Relaxed structures: Im-3m Na(110) on Pm-3n V3Sn(100)

10 cells of Na(110) on 5 of V3Sn(100), with [1-13] along [011]; the film is strained by +0.7% and −2.6% in the plane and +0.7% along its normal. The learned potential PET-MAD placed the film on the substrate, for up to three pairs of terminations. DFT then relaxed up to 6 Å on each side of the interface, with the rest of the substrate held and the rest of the film rigid, and the same atoms of each slab alone.

The interface (40 Na, 25 Sn and 75 V atoms), relaxed in r2SCAN+rVV10:
140
Lattice="4.9276 4.9276 0 -14.7828 9.8552 0 0 0 35.84" pbc="T T F"
V -0.026 2.463 6.731
V -9.881 7.391 6.731
V -4.953 7.391 6.731
V -0.026 7.391 6.731
V -9.881 12.319 6.731
Sn -4.923 4.926 7.657
Sn 0.005 4.926 7.657
Sn -14.778 9.854 7.657
Sn -9.85 9.854 7.657
Sn -4.923 9.854 7.657
V -2.46 3.518 7.797
V 2.467 3.518 7.797
V -7.388 6.334 7.807
V -2.46 6.334 7.807
V 2.467 6.334 7.807
V -12.316 8.445 7.797
V -7.388 8.445 7.797
V -2.46 8.445 7.797
V -12.316 11.262 7.807
V -7.388 11.262 7.807
V 0.009 2.462 8.921
V -9.846 7.39 8.921
V -4.918 7.39 8.921
V 0.009 7.39 8.921
V -9.846 12.318 8.921
V -6.142 4.931 10.236
V -3.699 4.929 10.241
V -1.214 4.931 10.236
V 1.228 4.929 10.241
V 3.714 4.931 10.236
V -13.554 9.857 10.241
V -11.069 9.858 10.236
V -8.627 9.857 10.241
V -6.142 9.858 10.236
V -3.699 9.857 10.241
Sn -2.454 2.466 10.287
Sn -7.382 7.393 10.287
Sn -2.454 7.393 10.287
Sn -12.309 12.321 10.287
Sn -7.382 12.321 10.287
V 0.009 2.465 11.485
V -9.846 7.392 11.485
V -4.919 7.392 11.485
V 0.009 7.392 11.485
V -9.846 12.32 11.485
Sn 0 0 12.697
V -2.464 3.696 12.697
V 2.464 3.696 12.697
Sn -4.928 4.928 12.697
Sn 0 4.928 12.697
V -7.391 6.16 12.697
V -2.464 6.16 12.697
V 2.464 6.16 12.697
V -12.319 8.623 12.697
V -7.391 8.623 12.697
V -2.464 8.623 12.697
Sn -9.855 9.855 12.697
Sn -4.928 9.855 12.697
V -12.319 11.087 12.697
V -7.391 11.087 12.697
V -0.034 2.462 13.942
V -9.902 7.394 13.932
V -4.975 7.391 13.941
V -0.053 7.391 13.934
V -9.897 12.319 13.939
Sn -2.512 2.452 15.071
Sn 2.424 2.468 15.087
V -1.282 4.916 15.149
Sn -7.447 7.385 15.079
Sn -2.518 7.388 15.085
Sn -7.436 12.333 15.078
V -6.203 4.925 15.166
V 3.663 4.928 15.168
V -11.102 9.859 15.181
V -6.207 9.854 15.159
V -3.749 4.916 15.325
V 1.16 4.927 15.305
V -13.609 9.864 15.301
V -8.669 9.866 15.307
V -3.765 9.851 15.311
V -0.071 7.385 16.431
V -9.904 12.331 16.443
V -0.058 2.467 16.456
V -9.925 7.404 16.46
V -5.014 7.38 16.475
V -2.687 3.614 17.439
V 2.246 3.76 17.401
V -2.719 6.15 17.419
V -7.605 8.56 17.442
V -2.704 8.654 17.408
V -12.52 11.035 17.394
V -7.595 6.202 17.459
V 2.258 6.207 17.451
V -12.498 8.573 17.47
V -7.596 11.179 17.45
Sn -5.145 4.897 17.849
Sn -0.235 4.931 17.819
Sn 4.733 4.941 17.838
Sn -10.027 9.872 17.848
Sn -5.161 9.864 17.837
Na 0.208 2.537 19.788
Na -0.473 7.317 19.768
Na -9.936 7.403 19.77
Na -5.096 7.355 19.797
Na -10.099 12.375 19.784
Na -2.764 4.55 20.425
Na 2.463 5.363 20.43
Na -12.341 9.749 20.447
Na -7.519 9.944 20.449
Na -2.704 9.862 20.452
Na 2.607 3.457 23.214
Na -2.543 6.629 23.156
Na -8.05 7.656 23.196
Na -6.784 12.196 23.244
Na -0.888 3.38 23.285
Na -5.648 4.984 23.315
Na 0.968 6.774 23.315
Na -4.849 9.195 23.299
Na -10.004 10.668 23.276
Na -14.059 10.064 23.356
Na -1.476 1.091 26.248
Na 1.974 2.076 26.248
Na -3.447 4.048 26.248
Na 0.003 5.033 26.248
Na -8.867 6.019 26.248
Na -5.418 7.004 26.248
Na -1.969 7.99 26.248
Na -10.838 8.975 26.248
Na -7.389 9.961 26.248
Na -9.36 12.917 26.248
Na -0.736 3.066 29.223
Na 2.713 4.051 29.223
Na -6.157 5.037 29.223
Na -2.707 6.023 29.223
Na 0.742 7.008 29.223
Na -8.128 7.994 29.223
Na -4.678 8.979 29.223
Na -13.548 9.965 29.223
Na -10.099 10.95 29.223
Na -6.65 11.936 29.223

The slab of Pm-3n V3Sn(100) alone (25 Sn and 75 V atoms), relaxed in r2SCAN+rVV10:
100
Lattice="4.9276 4.9276 0 -14.7828 9.8552 0 0 0 25.6" pbc="T T F"
V -0.026 2.463 7.248
V -9.881 7.391 7.248
V -4.953 7.391 7.248
V -0.026 7.391 7.248
V -9.881 12.319 7.248
Sn -4.923 4.926 8.174
Sn 0.005 4.926 8.174
Sn -14.778 9.854 8.174
Sn -9.85 9.854 8.174
Sn -4.923 9.854 8.174
V -2.46 3.518 8.314
V 2.467 3.518 8.314
V -7.388 6.334 8.323
V -2.46 6.334 8.323
V 2.467 6.334 8.323
V -12.316 8.445 8.314
V -7.388 8.445 8.314
V -2.46 8.445 8.314
V -12.316 11.262 8.323
V -7.388 11.262 8.323
V 0.009 2.462 9.438
V -9.846 7.39 9.438
V -4.918 7.39 9.438
V 0.009 7.39 9.438
V -9.846 12.318 9.438
Sn -2.454 2.466 10.803
V -6.142 4.931 10.753
V -3.699 4.929 10.758
V -1.214 4.931 10.753
V 1.228 4.929 10.758
V 3.714 4.931 10.753
Sn -7.382 7.393 10.803
Sn -2.454 7.393 10.803
V -13.554 9.857 10.758
V -11.069 9.858 10.753
V -8.627 9.857 10.758
V -6.142 9.858 10.753
V -3.699 9.857 10.758
Sn -12.309 12.321 10.803
Sn -7.382 12.321 10.803
V 0.009 2.465 12.001
V -9.846 7.392 12.001
V -4.919 7.392 12.001
V 0.009 7.392 12.001
V -9.846 12.32 12.001
Sn 0 0 13.214
V -2.464 3.696 13.214
V 2.464 3.696 13.214
Sn -4.928 4.928 13.214
Sn 0 4.928 13.214
V -7.391 6.16 13.214
V -2.464 6.16 13.214
V 2.464 6.16 13.214
V -12.319 8.623 13.214
V -7.391 8.623 13.214
V -2.464 8.623 13.214
Sn -9.855 9.855 13.214
Sn -4.928 9.855 13.214
V -12.319 11.087 13.214
V -7.391 11.087 13.214
V -0.002 2.466 14.472
V -9.849 7.39 14.468
V -4.923 7.389 14.464
V 0 7.391 14.465
V -9.855 12.321 14.467
Sn -2.468 2.459 15.608
Sn 2.464 2.466 15.609
Sn -7.384 7.395 15.607
Sn -2.462 7.389 15.605
Sn -7.388 12.32 15.607
V -6.126 4.932 15.76
V -3.735 4.919 15.762
V -1.198 4.929 15.751
V 1.187 4.918 15.759
V 3.737 4.933 15.757
V -13.584 9.849 15.757
V -11.05 9.861 15.758
V -8.657 9.854 15.756
V -6.121 9.865 15.762
V -3.723 9.854 15.759
V -0.004 2.462 16.966
V -9.849 7.389 16.966
V -4.924 7.388 16.974
V 0 7.389 16.974
V -9.851 12.319 16.968
V -2.477 3.892 17.874
V 2.462 3.901 17.874
V -7.399 5.966 17.873
V -2.476 5.959 17.87
V 2.459 5.954 17.872
V -12.319 8.81 17.88
V -7.39 8.825 17.866
V -2.47 8.811 17.869
V -12.317 10.883 17.866
V -7.391 10.896 17.875
Sn -4.94 4.926 18.449
Sn -0.01 4.925 18.441
Sn -14.78 9.855 18.443
Sn -9.854 9.854 18.444
Sn -4.929 9.854 18.448

The strained slab of Im-3m Na(110) alone (40 Na atoms), relaxed in r2SCAN+rVV10:
40
Lattice="4.9276 4.9276 0 -14.7828 9.8552 0 0 0 22.4" pbc="T T F"
Na -1.416 1.146 6.79
Na 2.043 2.082 6.806
Na -3.409 4.092 6.807
Na 0.068 5.043 6.81
Na -8.767 6.032 6.81
Na -5.344 7.053 6.799
Na -1.905 7.984 6.841
Na -10.783 8.985 6.813
Na -7.309 10.005 6.819
Na -9.308 12.941 6.837
Na -0.669 3.087 9.709
Na 2.774 4.087 9.687
Na -6.093 5.081 9.679
Na -2.641 6.042 9.735
Na 0.791 7.052 9.716
Na -8.087 8.024 9.714
Na -4.618 9.003 9.706
Na -13.512 9.99 9.706
Na -10.061 10.966 9.719
Na -6.609 11.965 9.733
Na -1.411 1.115 12.714
Na 2.039 2.1 12.714
Na -3.382 4.072 12.714
Na 0.068 5.057 12.714
Na -8.802 6.042 12.714
Na -5.353 7.028 12.714
Na -1.904 8.014 12.714
Na -10.773 8.999 12.714
Na -7.324 9.985 12.714
Na -9.295 12.941 12.714
Na -0.671 3.09 15.689
Na 2.778 4.075 15.689
Na -6.092 5.061 15.689
Na -2.642 6.047 15.689
Na 0.807 7.032 15.689
Na -8.063 8.018 15.689
Na -4.613 9.003 15.689
Na -13.483 9.989 15.689
Na -10.034 10.974 15.689
Na -6.585 11.96 15.689

The interface (40 Na, 25 Sn and 75 V atoms), relaxed in r2SCAN+rVV10:
140
Lattice="4.9276 4.9276 0 -14.7828 9.8552 0 0 0 35.84" pbc="T T F"
Sn -2.469 2.446 6.986
Sn -7.396 7.374 6.986
Sn -2.469 7.374 6.986
Sn -12.324 12.302 6.986
Sn -7.396 12.302 6.986
V -5.885 4.912 7.2
V -3.979 4.91 7.2
V -0.957 4.912 7.2
V 0.949 4.91 7.2
V 3.971 4.912 7.2
V -13.834 9.838 7.2
V -10.812 9.839 7.2
V -8.907 9.838 7.2
V -5.885 9.839 7.2
V -3.979 9.838 7.2
V -0.003 2.452 8.317
V -9.859 7.38 8.317
V -4.931 7.38 8.317
V -0.003 7.38 8.317
V -9.859 12.307 8.317
V -2.469 3.655 9.551
V 2.459 3.655 9.551
V -7.396 6.181 9.56
V -2.469 6.181 9.56
V 2.459 6.181 9.56
V -12.324 8.583 9.551
V -7.396 8.583 9.551
V -2.469 8.583 9.551
V -12.324 11.109 9.56
V -7.396 11.109 9.56
Sn -4.93 4.913 9.686
Sn -0.003 4.913 9.686
Sn -9.858 9.841 9.686
Sn -4.93 9.841 9.686
Sn -9.858 14.769 9.686
V -0.001 2.45 10.796
V -9.856 7.378 10.796
V -4.928 7.378 10.796
V -0.001 7.378 10.796
V -9.856 12.305 10.796
Sn -2.464 2.464 12.059
Sn 2.464 2.464 12.059
V -6.16 4.928 12.059
V -3.696 4.928 12.059
V -1.232 4.928 12.059
V 1.232 4.928 12.059
V 3.696 4.928 12.059
Sn -7.391 7.391 12.059
Sn -2.464 7.391 12.059
V -13.551 9.855 12.059
V -11.087 9.855 12.059
V -8.623 9.855 12.059
V -6.16 9.855 12.059
V -3.696 9.855 12.059
Sn -7.391 12.319 12.059
V -0.014 2.463 13.32
V -9.854 7.384 13.255
V -4.924 7.409 13.262
V 0.012 7.384 13.321
V -9.859 12.292 13.261
Sn -4.892 4.932 14.46
Sn -0.002 4.925 14.451
Sn 4.892 4.915 14.461
V -7.363 6.167 14.523
V -12.349 8.606 14.529
V -7.385 8.624 14.494
V -2.445 8.622 14.538
Sn -9.873 9.833 14.499
Sn -4.91 9.865 14.503
V -12.338 11.077 14.533
V -7.4 11.076 14.491
V -2.442 3.631 14.574
V 2.439 3.618 14.581
V -2.442 6.23 14.577
V 2.442 6.214 14.57
V -0.037 2.449 15.819
V -9.852 7.388 15.835
V -4.879 7.399 15.83
V 0.038 7.401 15.821
V -9.9 12.299 15.828
V -1.382 4.936 16.759
V 1.381 4.908 16.755
V -6.059 5.039 16.869
V -13.633 9.723 16.861
V 3.861 4.794 16.972
V -3.861 5.047 16.972
Sn -7.392 7.426 17.013
V -10.951 9.825 17.04
V -8.75 9.847 16.959
V -6.034 9.847 16.965
V -3.824 9.876 17.041
Sn -7.385 12.266 17.017
Sn -2.362 7.489 17.185
Sn -12.418 12.209 17.19
Sn -2.462 2.457 17.298
V -9.849 7.367 18.04
V -4.932 7.444 18.009
V -9.85 12.29 18.009
V 0.013 3.568 18.066
V -0.009 6.276 18.067
Na 0.188 0.847 19.826
Na -5.089 4.058 19.835
Na -1.9 4.485 20.138
Na 1.924 5.347 20.125
Na -7.348 6.424 20.081
Na -12.342 8.337 20.084
Na -9.097 9.755 20.092
Na -5.663 9.937 20.109
Na -3.132 7.548 20.412
Na -11.629 12.135 20.419
Na 0.854 3.343 22.925
Na -0.836 6.494 22.926
Na -9.845 7.384 22.854
Na -10.37 14.248 23.049
Na -2.456 2.452 23.055
Na -4.392 5.445 23.052
Na -6.386 8.338 23.104
Na -8.379 11.35 23.103
Na -2.917 9.434 23.225
Na -11.848 10.254 23.227
Na 0.253 1.469 25.989
Na -1.718 4.426 25.989
Na 1.731 5.411 25.989
Na -7.138 6.397 25.989
Na -3.689 7.382 25.989
Na -0.24 8.368 25.989
Na -9.109 9.353 25.989
Na -5.66 10.339 25.989
Na -11.081 12.31 25.989
Na -7.631 13.295 25.989
Na -2.457 2.459 28.965
Na 0.992 3.444 28.965
Na -4.428 5.415 28.965
Na -0.979 6.401 28.965
Na -9.848 7.386 28.965
Na -6.399 8.372 28.965
Na -2.95 9.357 28.965
Na -11.819 10.343 28.965
Na -8.37 11.328 28.965
Na -10.341 14.285 28.965
